Relaxed structures from a DFT study of Be on Ga's site in GaN (P63mc)

They can include metastable forms, forms that only their symmetry keeps from distorting, and reference structures, such as a clean host or a free molecule. Many lattices were held, and may come from another functional. Learned potentials proposed many of the starting structures, and made any amorphous part.

A supercell with the defect (1 Be, 77 Ga and 78 N atoms, charge -1), relaxed in r2SCAN:
156
Lattice="11.1438 -2.7574 5.1846 -1.592 -8.2721 10.3692 6.3679 -5.5148 -10.3692" pbc="T T T"
N 7.958 -6.432 -8.415
Ga 6.366 -7.354 -7.776
N 6.369 -7.353 -5.822
N 12.736 -7.353 -5.828
N 9.55 -7.349 -5.828
N 4.786 -4.588 -5.816
Ga 6.369 -9.193 -5.184
Ga 4.779 -6.426 -5.179
Ga 7.958 -6.424 -5.182
Ga 11.143 -6.433 -5.187
N 6.374 -9.191 -3.23
N 9.551 -9.184 -3.233
N 12.735 -9.191 -3.233
N 15.915 -9.194 -3.231
N 4.782 -6.414 -3.227
N 7.955 -6.412 -3.229
N 11.144 -6.433 -3.232
N 3.184 -3.678 -3.23
N 6.369 -3.559 -3.189
Ga 4.778 -10.11 -2.597
Ga 7.968 -10.121 -2.596
Ga 11.141 -10.114 -2.593
Ga 14.322 -10.122 -2.592
Ga 12.736 -7.352 -2.593
Ga 15.923 -7.351 -2.583
Ga 6.37 -7.344 -2.596
Ga 9.542 -7.341 -2.594
Ga 4.813 -4.545 -2.597
Ga 7.925 -4.545 -2.597
N 6.369 -12.867 -0.641
N 4.776 -10.111 -0.644
N 7.961 -10.112 -0.641
N 11.144 -10.107 -0.638
N 14.331 -10.108 -0.637
N 3.184 -7.351 -0.64
N 6.367 -7.353 -0.641
N 9.55 -7.351 -0.638
N 12.738 -7.352 -0.639
N 4.777 -4.595 -0.638
N 7.963 -4.595 -0.639
N 11.151 -4.596 -0.637
N 3.185 -1.839 -0.638
Ga 4.776 -11.952 -0.005
Ga 7.966 -11.954 -0.002
Ga 11.145 -11.953 -0.006
Ga 14.324 -11.953 -0.005
Ga 6.369 -9.192 -0.003
Ga 9.551 -9.19 0.001
Ga 12.738 -9.19 0.001
Ga 4.778 -6.427 -0.001
Ga 7.955 -6.426 -0.003
Ga 11.145 -6.434 0.001
Ga 14.333 -6.432 0.006
Ga 3.189 -3.676 -0.006
Ga 6.37 -3.634 -0.046
Ga 1.602 -0.92 -0.002
N 9.556 -14.709 1.933
N 4.773 -11.95 1.945
N 3.183 -9.192 1.945
N 6.367 -9.193 1.947
N 6.369 -3.672 1.934
N 7.957 -11.948 1.955
N 11.144 -11.947 1.951
N 14.331 -11.943 1.952
N 9.548 -9.192 1.957
N 12.735 -9.19 1.955
N 1.586 -6.439 1.957
N 4.773 -6.437 1.956
N 7.956 -6.437 1.954
N 11.145 -6.435 1.955
N 3.18 -3.678 1.952
N 9.56 -3.681 1.952
Ga 6.362 -12.864 2.601
Ga 9.551 -12.873 2.58
Ga 12.737 -12.872 2.578
Ga 4.774 -10.111 2.593
Ga 7.953 -10.11 2.602
Ga 11.143 -10.11 2.594
Ga 14.335 -10.099 2.59
Ga 3.181 -7.36 2.601
Ga 6.365 -7.36 2.6
Ga 9.55 -7.351 2.594
Ga 12.744 -7.349 2.595
Ga 1.59 -4.598 2.594
Ga 4.78 -4.593 2.581
Ga 7.957 -4.593 2.581
Ga 11.159 -4.593 2.592
Ga 3.188 -1.834 2.582
Ga 6.369 -1.838 2.58
N 14.325 -15.626 4.538
N 9.551 -12.868 4.539
N 12.736 -12.869 4.537
N 4.776 -10.111 4.525
N 11.14 -10.11 4.549
N 9.55 -7.354 4.548
N 12.735 -7.354 4.549
N 1.594 -4.6 4.548
N 4.776 -4.595 4.539
N 7.958 -4.599 4.542
N 11.146 -4.595 4.548
N 6.359 -12.859 4.553
N 1.605 -10.107 4.554
N 7.948 -10.107 4.554
N 3.186 -7.365 4.553
N 6.364 -7.365 4.553
Ga 12.735 -14.706 5.184
Ga 11.144 -11.952 5.184
Ga 4.776 -11.917 5.241
Ga 7.957 -11.948 5.187
Ga 14.327 -11.948 5.179
Ga 3.212 -9.207 5.242
Ga 6.34 -9.208 5.241
Ga 9.541 -9.194 5.192
Ga 12.734 -9.192 5.187
Ga 1.597 -6.444 5.19
Ga 4.775 -6.437 5.187
Ga 7.95 -6.44 5.189
Ga 11.143 -6.436 5.186
Ga 3.185 -3.674 5.181
Ga 6.367 -3.678 5.182
Ga 9.551 -3.677 5.182
N 12.738 -14.705 7.139
N 7.962 -11.95 7.137
N 11.146 -11.952 7.138
N 9.53 -9.198 7.144
N 1.608 -6.448 7.141
N 4.775 -6.429 7.137
N 7.943 -6.448 7.142
N 11.139 -6.438 7.14
N 3.287 -9.25 7.181
N 6.265 -9.25 7.18
Ga 9.545 -12.863 7.777
Ga 12.741 -12.865 7.787
Ga 1.656 -10.105 7.773
Be 4.777 -10.109 7.782
Ga 7.897 -10.106 7.77
Ga 11.128 -10.112 7.778
Ga 0.011 -7.358 7.773
Ga 3.211 -7.407 7.771
Ga 6.339 -7.407 7.769
Ga 9.541 -7.358 7.776
N 4.777 -10.11 9.612
N 7.961 -10.112 9.73
N 11.144 -10.112 9.732
N 3.185 -7.352 9.73
N 6.368 -7.352 9.729
N 9.553 -7.353 9.731
Ga 3.221 -9.213 10.323
Ga 6.332 -9.213 10.322
Ga 11.155 -11.952 10.376
Ga 7.96 -11.948 10.363
Ga 9.546 -9.195 10.365
N 11.167 -11.956 12.328
N 6.366 -9.193 12.301
N 9.557 -9.194 12.322
Ga 7.955 -10.11 12.948
